Relaxed crystal structures

Bi2FeTe5 (I4/mmm), relaxed in r2SCAN+rVV10:
{"group": "I4/mmm", "cell": {"a": 4.407, "c": 25.427}, "sites": [["Bi", "4e", 0, 0, 0.3762], ["Fe", "2a", 0, 0, 0], ["Te", "2b", 0, 0, 0.5], ["Te", "4e", 0, 0, 0.1071], ["Te", "4e", 0, 0, 0.2545]]}

Bi2FeTe5 (C2/m), relaxed in r2SCAN+rVV10:
{"group": "C2/m", "cell": {"a": 7.352, "b": 4.218, "c": 16.255, "beta": 96.05}, "sites": [["Bi", "4i", 0.1357, 0, 0.3689], ["Fe", "2a", 0, 0, 0], ["Te", "2d", 0, 0.5, 0.5], ["Te", "4i", 0.2229, 0, 0.7422], ["Te", "4i", 0.3817, 0, 0.081]]}

Bi2FeTe5 (P-3m1), relaxed in r2SCAN+rVV10:
{"group": "P-3m1", "cell": {"a": 4.266, "c": 47.878}, "sites": [["Fe", "1a", 0, 0, 0], ["Te", "2d", "1/3", "2/3", 0.0302], ["Bi", "2d", "2/3", "1/3", 0.0754], ["Te", "2c", 0, 0, 0.1121], ["Te", "2d", "1/3", "2/3", 0.1766], ["Bi", "2d", "2/3", "1/3", 0.2134], ["Te", "2c", 0, 0, 0.2585], ["Fe", "2d", "1/3", "2/3", 0.2887], ["Te", "2d", "2/3", "1/3", 0.319], ["Bi", "2c", 0, 0, 0.3642], ["Te", "2d", "1/3", "2/3", 0.4011], ["Te", "2d", "2/3", "1/3", 0.4626], ["Te", "1b", 0, 0, 0.5]]}

Bi2FeTe5 (Pm), relaxed in r2SCAN+rVV10:
{"group": "Pm", "cell": {"a": 7.578, "b": 4.307, "c": 17.134, "beta": 90.72}, "sites": [["Fe", "1a", 0.283, 0, 0], ["Fe", "1a", 0.6932, 0, -0.0008], ["Te", "1b", 0.3066, 0.5, 0.0888], ["Te", "1b", 0.6762, 0.5, 0.0874], ["Te", "1a", 0.4838, 0, 0.886], ["Te", "1a", -0.0135, 0, 0.9361], ["Te", "1a", 0.4949, 0, 0.2719], ["Te", "1b", -0.0059, 0.5, 0.2714], ["Bi", "1a", 0.1658, 0, 0.3734], ["Bi", "1b", 0.6656, 0.5, 0.3728], ["Te", "1a", 0.8376, 0, 0.4929], ["Te", "1b", 0.3384, 0.5, 0.4934], ["Bi", "1a", 0.51, 0, 0.6158], ["Bi", "1b", 0.0082, 0.5, 0.6133], ["Te", "1a", 0.1783, 0, 0.7149], ["Te", "1b", 0.6836, 0.5, 0.7166]]}

Bi2FeTe5 (C2/m), relaxed in r2SCAN+rVV10:
{"group": "C2/m", "cell": {"a": 7.428, "b": 4.299, "c": 98.242, "beta": 90.1}, "sites": [["Bi", "4i", 0.0042, 0, 0.0976], ["Bi", "4i", 0.0159, 0, 0.3587], ["Bi", "4i", 0.3244, 0, 0.793], ["Bi", "4i", 0.3274, 0, 0.8599], ["Bi", "4i", 0.344, 0, 0.2494], ["Bi", "4i", 0.3473, 0, 0.3163], ["Fe", "4i", 0.3063, 0, 0.4926], ["Fe", "4i", 0.3504, 0, 0.4212], ["Fe", "4i", 0.3744, 0, 0.5641], ["Te", "4i", 0.0008, 0, 0.032], ["Te", "4i", 0.0066, 0, 0.158], ["Te", "4i", 0.0098, 0, 0.2282], ["Te", "4i", 0.0132, 0, 0.2984], ["Te", "4i", 0.2916, 0, 0.4469], ["Te", "4i", 0.3158, 0, 0.5899], ["Te", "4i", 0.3186, 0, 0.6625], ["Te", "4i", 0.322, 0, 0.7327], ["Te", "4i", 0.3298, 0, 0.9203], ["Te", "4i", 0.3331, 0, 0.9862], ["Te", "4i", 0.3351, 0, 0.0502], ["Te", "4i", 0.3384, 0, 0.1189], ["Te", "4i", 0.3416, 0, 0.1891], ["Te", "4i", 0.3497, 0, 0.3766], ["Te", "4i", 0.3654, 0, 0.5187]]}

Bi2FeTe5 (P21/c), relaxed in r2SCAN+rVV10:
{"group": "P2_1/a", "cell": {"a": 7.703, "b": 4.299, "c": 63.16, "beta": 92.64}, "sites": [["Te", "4e", 0.1335, 0.2502, 0.0228], ["Fe", "4e", 0.3938, 0.1942, 0.0502], ["Fe", "4e", 0.1429, 0.7503, 0.0472], ["Te", "4e", 0.4035, 0.682, 0.0751], ["Te", "4e", 0.2059, 0.0074, 0.1257], ["Bi", "4e", 0.5454, -0.0033, 0.1529], ["Te", "4e", 0.887, 0.0031, 0.1854], ["Bi", "4e", 0.2271, -0.0005, 0.2179], ["Te", "4e", 0.5676, 0.0009, 0.2452], ["Te", "4e", 0.9091, 0.0001, 0.2924], ["Bi", "4e", 0.2466, -0.0012, 0.3197], ["Te", "4e", 0.59, -0.002, 0.3522], ["Bi", "4e", 0.9238, -0.0022, 0.3847], ["Te", "4e", 0.2666, -0.0048, 0.4122], ["Te", "4e", 0.5713, 0.0205, 0.4547], ["Te", "4e", 0.8463, 0.1756, 0.4829]]}

Bi2FeTe5 (P2/m), relaxed in r2SCAN+rVV10:
{"group": "P2/m", "cell": {"a": 7.917, "b": 4.128, "c": 74.954, "beta": 89.49}, "sites": [["Fe", "1a", 0, 0, 0], ["Fe", "1e", 0.5, 0.5, 0], ["Te", "2n", 0.1916, 0.5, 0.0071], ["Te", "2m", 0.5248, 0, 0.0217], ["Fe", "2m", 0.4008, 0, 0.0532], ["Fe", "2n", 0.9006, 0.5, 0.0526], ["Te", "2n", 0.5918, 0.5, 0.0604], ["Te", "2n", 0.2097, 0.5, 0.0457], ["Te", "2m", 0.9275, 0, 0.0741], ["Te", "2m", 0.8745, 0, 0.0311], ["Fe", "2m", 0.8073, 0, 0.1067], ["Fe", "2n", 0.2891, 0.5, 0.1103], ["Te", "2n", 0.9702, 0.5, 0.1211], ["Te", "2n", 0.6057, 0.5, 0.1006], ["Te", "2m", 0.3357, 0, 0.1316], ["Te", "2m", 0.2697, 0, 0.0842], ["Te", "2m", 0.6902, 0, 0.1667], ["Te", "2n", 0.1825, 0.5, 0.1677], ["Bi", "2m", 1.0061, 0, 0.1906], ["Bi", "2n", 0.512, 0.5, 0.19], ["Te", "2m", 0.3275, 0, 0.2176], ["Te", "2n", 0.8216, 0.5, 0.2181], ["Bi", "2m", 0.64, 0, 0.2453], ["Bi", "2n", 0.1427, 0.5, 0.2454], ["Te", "2m", 0.9641, 0, 0.2684], ["Te", "2n", 0.4617, 0.5, 0.2686], ["Te", "2m", 0.2738, 0, 0.3083], ["Te", "2n", 0.7739, 0.5, 0.3083], ["Bi", "2m", 0.5958, 0, 0.3314], ["Bi", "2n", 0.0958, 0.5, 0.3314], ["Te", "2m", 0.9122, 0, 0.3589], ["Te", "2n", 0.4123, 0.5, 0.3589], ["Bi", "2m", 0.2287, 0, 0.3864], ["Bi", "2n", 0.7288, 0.5, 0.3864], ["Te", "2m", 0.5506, 0, 0.4095], ["Te", "2n", 0.0506, 0.5, 0.4095], ["Te", "2m", 0.8616, 0, 0.4494], ["Te", "2n", 0.3616, 0.5, 0.4494], ["Bi", "2m", 0.1835, 0, 0.4725], ["Bi", "2n", 0.6835, 0.5, 0.4725], ["Te", "1g", 0.5, 0, 0.5], ["Te", "1f", 0, 0.5, 0.5]]}

Bi2FeTe5 (P-3m1), relaxed in r2SCAN+rVV10:
{"group": "P-3m1", "cell": {"a": 4.317, "c": 99.806}, "sites": [["Te", "1a", 0, 0, 0], ["Bi", "2d", "1/3", "2/3", 0.0208], ["Te", "2d", "2/3", "1/3", 0.0383], ["Te", "2c", 0, 0, 0.0686], ["Bi", "2d", "1/3", "2/3", 0.0861], ["Te", "2d", "2/3", "1/3", 0.1069], ["Bi", "2c", 0, 0, 0.1277], ["Te", "2d", "1/3", "2/3", 0.1452], ["Te", "2d", "2/3", "1/3", 0.1751], ["Bi", "2c", 0, 0, 0.1929], ["Te", "2d", "1/3", "2/3", 0.2127], ["Fe", "2d", "1/3", "2/3", 0.2378], ["Te", "2d", "2/3", "1/3", 0.2462], ["Te", "2c", 0, 0, 0.2795], ["Fe", "2d", "1/3", "2/3", 0.2879], ["Te", "2d", "1/3", "2/3", 0.313], ["Bi", "2d", "2/3", "1/3", 0.3328], ["Te", "2c", 0, 0, 0.3506], ["Te", "2d", "1/3", "2/3", 0.38], ["Bi", "2d", "2/3", "1/3", 0.3978], ["Te", "2c", 0, 0, 0.4177], ["Fe", "2c", 0, 0, 0.4427], ["Te", "2d", "1/3", "2/3", 0.4512], ["Te", "2d", "2/3", "1/3", 0.4823], ["Te", "1b", 0, 0, 0.5]]}

Bi2FeTe5 (P1), relaxed in r2SCAN+rVV10:
{"group": "P1", "cell": {"a": 11.655, "b": 4.302, "c": 32.578, "alpha": 92.54, "beta": 89.4, "gamma": 81.25}, "sites": [["Te", "1a", 0, 0, 0], ["Te", "1a", 0.3393, -0.0095, 0.0009], ["Te", "1a", 0.6697, -0.0145, 0.0039], ["Fe", "1a", -0.0007, 0.5138, 0.0468], ["Fe", "1a", 0.3353, 0.5089, 0.0475], ["Fe", "1a", 0.666, 0.5039, 0.0506], ["Fe", "1a", 0.1663, 0.0132, 0.0537], ["Fe", "1a", 0.498, 0.0097, 0.0571], ["Fe", "1a", 0.8367, 0.0149, 0.0565], ["Te", "1a", 0.1641, 0.5302, 0.1006], ["Te", "1a", 0.4942, 0.5279, 0.1037], ["Te", "1a", 0.8342, 0.5298, 0.1029], ["Te", "1a", -0.006, -0.1283, 0.2014], ["Te", "1a", 0.33, 0.1905, 0.2007], ["Te", "1a", 0.6629, 0.5275, 0.2031], ["Bi", "1a", 0.2129, 0.7638, 0.2535], ["Bi", "1a", 0.5449, 0.0982, 0.2553], ["Bi", "1a", 0.8801, 0.4374, 0.2551], ["Te", "1a", 0.4279, 0.6682, 0.3178], ["Te", "1a", 0.7622, 0.0069, 0.3179], ["Te", "1a", 0.0976, 0.3327, 0.3175], ["Bi", "1a", -0.0211, -0.0931, 0.3805], ["Bi", "1a", 0.3114, 0.2403, 0.381], ["Bi", "1a", 0.6449, 0.5752, 0.3809], ["Te", "1a", 0.1957, 0.8085, 0.4339], ["Te", "1a", 0.5293, 0.144, 0.434], ["Te", "1a", 0.8629, 0.475, 0.4336], ["Te", "1a", 0.409, 0.7156, 0.5254], ["Te", "1a", 0.7418, 0.0494, 0.5257], ["Te", "1a", 0.076, 0.3843, 0.525], ["Bi", "1a", -0.0403, -0.0485, 0.5782], ["Bi", "1a", 0.2923, 0.2824, 0.5782], ["Bi", "1a", 0.6256, 0.6175, 0.5789], ["Te", "1a", 0.1766, 0.8542, 0.6419], ["Te", "1a", 0.5063, 0.1887, 0.6416], ["Te", "1a", 0.8441, 0.5258, 0.6408], ["Bi", "1a", 0.3913, 0.757, 0.7064], ["Bi", "1a", 0.722, 0.0951, 0.7032], ["Bi", "1a", 0.0582, 0.4153, 0.7042], ["Te", "1a", -0.0619, -0.011, 0.7561], ["Te", "1a", 0.2742, 0.3245, 0.7592], ["Te", "1a", 0.6127, 0.6682, 0.7574], ["Te", "1a", 1.0162, 1.2665, 0.8519], ["Te", "1a", 0.4927, 0.2738, 0.845], ["Te", "1a", 0.1611, 0.4085, 0.9147], ["Te", "1a", 0.6533, 0.3959, 0.9038], ["Te", "1a", 0.3181, 0.7566, 0.878], ["Te", "1a", 0.8229, 0.7337, 0.874]]}

Bi2FeTe5 (P-1), relaxed in r2SCAN+rVV10:
{"group": "P-1", "cell": {"a": 7.504, "b": 7.49, "c": 21.197, "alpha": 96, "beta": 89, "gamma": 119.42}, "sites": [["Bi", "2i", 0.0254, 0.2288, 0.1843], ["Bi", "2i", 0.3147, 0.4312, 0.8156], ["Bi", "2i", 0.3323, 0.1673, 0.9998], ["Bi", "2i", 0.3665, 0.9095, 0.184], ["Fe", "2i", 0.2483, 0.0173, 0.5016], ["Fe", "2i", 0.27, 0.4778, 0.4982], ["Te", "2i", 0.012, 0.8583, 0.0861], ["Te", "2i", 0.0361, 0.599, 0.2656], ["Te", "2i", 0.0687, 0.129, 0.4231], ["Te", "2i", 0.0795, 0.6493, 0.4403], ["Te", "2i", 0.2962, 0.0659, 0.733], ["Te", "2i", 0.316, 0.7961, 0.9136], ["Te", "2i", 0.3386, 0.5331, 0.086], ["Te", "2i", 0.371, 0.2655, 0.2673], ["Te", "2i", 0.4219, 0.8481, 0.5651], ["Te", "2i", 0.4283, 0.3548, 0.5805]]}
